Relaxed structures: Zr2N

In Zr2N, every Zr atom was replaced by Ti or Hf. Each began in the structure of Zr2N, and the atoms and the lattice relaxed within its symmetry.

Zr2N (Pnnm), relaxed in PBEsol (our DFT code):
{"group": "Pnnm", "cell": {"a": 5.355, "b": 5.382, "c": 3.274}, "sites": [["N", "2a", 0, 0, 0], ["Zr", "4g", 0.2065, 0.7989, 0.5]]}

Zr2N (Pnnm), relaxed in MS0 (VASP):
{"group": "Pnnm", "cell": {"a": 5.395, "b": 5.424, "c": 3.299}, "sites": [["N", "2a", 0, 0, 0], ["Zr", "4g", 0.2067, 0.799, 0.5]]}

Zr2N (Pnnm), relaxed in HSE06 (our DFT code):
{"group": "Pnnm", "cell": {"a": 5.385, "b": 5.409, "c": 3.282}, "sites": [["N", "2a", 0, 0, 0], ["Zr", "4g", 0.2052, 0.7996, 0.5]]}

Zr2N (Pnnm), relaxed in HISS (our DFT code):
{"group": "Pnnm", "cell": {"a": 5.379, "b": 5.404, "c": 3.279}, "sites": [["N", "2a", 0, 0, 0], ["Zr", "4g", 0.2051, 0.7999, 0.5]]}

Zr2N (Pnnm), relaxed in vdW-DF-cx (SIESTA):
{"group": "Pnnm", "cell": {"a": 5.372, "b": 5.403, "c": 3.287}, "sites": [["N", "2a", 0, 0, 0], ["Zr", "4g", 0.2076, 0.7986, 0.5]]}

Ti2N (started in P42/mnm), relaxed in HISS (our DFT code):
{"group": "Pnnm", "cell": {"a": 4.898, "b": 4.902, "c": 2.986}, "sites": [["N", "2a", 0, 0, 0], ["Ti", "4g", 0.2021, 0.799, 0.5]]}

Ti2N (P42/mnm), relaxed in vdW-DF-cx (SIESTA):
{"group": "P4_2/mnm", "cell": {"a": 4.923, "c": 3.019}, "sites": [["N", "2a", 0, 0, 0], ["Ti", "4f", 0.2036, 0.7964, 0.5]]}

Hf2N (Pnnm), relaxed in MS0 (VASP):
{"group": "Pnnm", "cell": {"a": 5.15, "b": 5.465, "c": 3.207}, "sites": [["Hf", "4g", 0.2324, 0.8234, 0.5], ["N", "2a", 0, 0, 0]]}

Hf2N (Pnnm), relaxed in HSE06 (our DFT code):
{"group": "Pnnm", "cell": {"a": 5.197, "b": 5.488, "c": 3.231}, "sites": [["Hf", "4g", 0.2286, 0.8216, 0.5], ["N", "2a", 0, 0, 0]]}

Hf2N (Pnnm), relaxed in HISS (our DFT code):
{"group": "Pnnm", "cell": {"a": 5.18, "b": 5.484, "c": 3.225}, "sites": [["Hf", "4g", 0.2287, 0.8219, 0.5], ["N", "2a", 0, 0, 0]]}

Hf2N (Pnnm), relaxed in vdW-DF-cx (SIESTA):
{"group": "Pnnm", "cell": {"a": 5.161, "b": 5.488, "c": 3.215}, "sites": [["Hf", "4g", 0.2348, 0.8249, 0.5], ["N", "2a", 0, 0, 0]]}

Ti2N (Pnnm), held on the lattice of Zr2N, relaxed in PBEsol (our DFT code):
{"group": "Pnnm", "cell": {"a": 5.354, "b": 5.382, "c": 3.274}, "sites": [["N", "2a", 0, 0, 0], ["Ti", "4g", 0.1914, 0.8103, 0.5]]}

Ti2N (Pnnm), held on the lattice of Zr2N, relaxed in r2SCAN (our DFT code):
{"group": "Pnnm", "cell": {"a": 5.412, "b": 5.417, "c": 3.303}, "sites": [["N", "2a", 0, 0, 0], ["Ti", "4g", 0.1901, 0.8103, 0.5]]}

Ti2N (Pnnm), held on the lattice of Zr2N, relaxed in HSE06 (our DFT code):
{"group": "Pnnm", "cell": {"a": 5.39, "b": 5.402, "c": 3.283}, "sites": [["N", "2a", 0, 0, 0], ["Ti", "4g", 0.1876, 0.8132, 0.5]]}

Ti2N (Pnnm), held on the lattice of Zr2N, relaxed in HISS (our DFT code):
{"group": "Pnnm", "cell": {"a": 5.382, "b": 5.398, "c": 3.281}, "sites": [["N", "2a", 0, 0, 0], ["Ti", "4g", 0.1862, 0.8151, 0.5]]}

Ti2N (Pnnm), held on the lattice of Zr2N, relaxed in vdW-DF-cx (SIESTA):
{"group": "Pnnm", "cell": {"a": 5.369, "b": 5.409, "c": 3.285}, "sites": [["N", "2a", 0, 0, 0], ["Ti", "4g", 0.1941, 0.809, 0.5]]}
